Relaxed point defects in NaTeBO5 (Pna21)

Each is one defect in a periodic cell, named by the atoms that it adds and removes. Nearby atoms may have rearranged, and its site needn't be the most stable one. Unless it was free, the lattice is the bulk crystal's, which may come from another functional.

One O vacancy (B16Na16O79Te16), relaxed in r2SCAN:
127
Lattice="0 5.9817 -10.1874 0 0 -20.3748 -12.1274 0 0" pbc="T T T"
O -9.179 5.767 -29.468
O -12.084 5.82 -29.444
O -2.749 5.929 -29.334
O -4.821 4.866 -28.282
B -12.047 5.003 -28.198
O -7.135 4.842 -27.98
O -9.205 5.901 -26.819
O -2.874 5.738 -26.679
Te -10.747 5.945 -25.623
B -3.854 5.955 -25.581
O -10.893 4.091 -25.375
O -4.818 4.867 -25.391
O -9.042 2.782 -24.41
O -6.134 2.816 -24.357
O -3.351 2.961 -24.222
Na -1.396 4.319 -23.52
Na -7.533 4.612 -23.437
O -1.289 1.908 -23.127
B -6.166 1.991 -23.077
O -11.093 1.894 -22.878
O -0.193 5.973 -22.092
O -6.238 2.997 -21.997
O -8.946 2.972 -21.757
O -3.26 2.712 -21.541
Na -10.769 4.406 -21.107
Na -4.706 4.549 -21.005
O -1.373 4.093 -20.883
O -7.384 4.881 -20.822
Te -1.347 5.975 -20.551
Te -7.436 2.994 -20.505
B -2.23 2.969 -20.495
O -1.284 1.874 -20.262
O -7.353 1.134 -20.22
O -12.007 5.709 -19.401
O -9.174 5.789 -19.397
O -5.985 3.184 -19.299
O -3.087 3.223 -19.32
O -8.788 3.09 -19.103
O -2.687 5.945 -19.145
Na -4.502 1.441 -18.545
Na -10.784 1.732 -18.488
O -4.771 4.869 -18.102
B -5.95 3.998 -18.036
O -10.83 4.173 -17.967
B -12.032 5.063 -18.026
Te -2.887 4.483 -17.896
Te -8.945 4.629 -17.913
O -7.069 4.899 -17.863
O -1.026 4.119 -17.823
O -5.876 2.967 -16.959
O -11.919 0.059 -16.931
O -3.178 3.017 -16.671
O -2.855 5.755 -16.48
Na -6.955 0.805 -16.402
O -8.783 3.376 -16.427
Na -1.441 1.503 -15.899
O -10.59 1.911 -15.784
O -4.729 1.11 -15.717
B -9.51 2.714 -15.484
Te -4.723 3.006 -15.438
Te -10.84 5.859 -15.441
B -3.851 5.965 -15.39
O -4.805 4.866 -15.203
O -0.056 0.276 -14.259
O -2.964 0.212 -14.236
O -9.005 2.83 -14.209
O -6.123 2.829 -14.185
O -9.405 0.057 -14.055
O -3.345 2.948 -14.067
Na -7.419 4.713 -13.355
Na -1.576 4.405 -13.216
O -7.325 1.127 -13.002
O -1.262 1.907 -13.022
B -0.094 1.036 -12.942
B -6.157 2.014 -12.93
Te -9.201 1.511 -12.798
Te -3.151 1.49 -12.817
O -5.013 1.133 -12.725
O -11.062 1.904 -12.747
O -6.246 3.031 -11.842
O -2.894 0.041 -11.58
O -8.956 2.977 -11.587
O -9.262 0.207 -11.443
O -3.189 2.779 -11.41
Na -10.768 4.445 -10.827
Na -4.695 4.543 -10.807
O -1.324 4.1 -10.585
O -7.412 4.887 -10.596
B -8.273 0.024 -10.332
Te -7.426 2.999 -10.342
B -2.204 2.963 -10.297
O -7.335 1.135 -10.146
O -1.257 1.858 -10.122
O -6.018 3.161 -9.084
O -3.099 3.182 -9.131
O -8.809 3.024 -8.977
Na -4.671 1.309 -8.184
Na -10.657 1.632 -8.121
O -10.895 4.105 -7.899
B -5.979 3.97 -7.818
Te -9.011 4.461 -7.715
Te -2.933 4.458 -7.715
O -1.067 4.139 -7.596
O -12.022 0.157 -6.886
O -5.892 2.969 -6.732
O -9.163 0.121 -6.594
O -3.193 3.015 -6.471
O -8.977 3.17 -6.323
Na -7.471 1.445 -5.67
Na -1.324 1.576 -5.75
O -4.735 1.111 -5.519
O -10.819 1.813 -5.452
B -9.951 2.944 -5.185
Te -4.718 2.993 -5.221
O -2.979 0.212 -4.033
O -0.13 0.2 -3.937
O -9.389 0.031 -3.798
O -7.326 1.126 -2.774
B -0.114 1.008 -2.72
Te -9.233 1.492 -2.619
Te -3.16 1.479 -2.612
O -5.018 1.106 -2.531
O -0.176 0.002 -1.604
O -2.88 0.002 -1.392
O -9.292 0.275 -1.14
B -8.302 0.04 -0.078
Te -1.365 0.012 -0.133
